Relaxed surfaces of Ta2Ni3 (I4/mmm)

Miller indices refer to the conventional cell with roughly a = 3.1 Å, c = 14.3 Å. A slab's termination, or an adsorbate's site, needn't be the most stable one. Unless it was free, the lattice is the bulk crystal's, which may come from another functional.

A (001) slab (6 Ni and 4 Ta atoms, net moment 1.1 μB), relaxed in r2SCAN:
10
Lattice="3.1458 0 0 0 3.1458 0 0 0 27.2274" pbc="T T F"
Ni 0 0 7.5
Ta 1.573 1.573 8.662
Ni 0 0 10.304
Ta 1.573 1.573 11.674
Ni 0 0 12.962
Ni 1.573 1.573 14.266
Ta 0 0 15.554
Ni 1.573 1.573 16.923
Ta 0 0 18.566
Ni 1.573 1.573 19.727

A (105) slab (15 Ni and 10 Ta atoms, net moment 1.3 μB), relaxed in r2SCAN with the first 5 atoms held:
25
Lattice="3.1458 0 0 -1.5729 10.4121 0 0 0 23.3274" pbc="T T F"
Ni 0 7.14 11.647
Ta 1.573 9.159 11.573
Ni 1.573 0.908 11.664
Ni 1.573 5.087 11.681
Ta 0 3.069 11.754
Ta 0 3.47 7.425
Ni 1.573 1.457 7.579
Ta 0 7.834 7.634
Ni 1.573 9.753 7.685
Ni 1.573 5.59 7.767
Ni 1.573 3.491 9.331
Ta 0 1.199 9.527
Ni 1.573 7.533 9.589
Ni 0 9.556 9.602
Ta 0 5.48 9.726
Ta 1.573 6.748 13.602
Ni 1.573 2.672 13.725
Ni 0 4.695 13.738
Ta 0 0.617 13.8
Ni 0 8.737 13.996
Ni 0 2.475 15.642
Ni 0 6.638 15.56
Ni 1.573 0.359 15.748
Ta 1.573 4.394 15.693
Ta 1.573 8.757 15.902
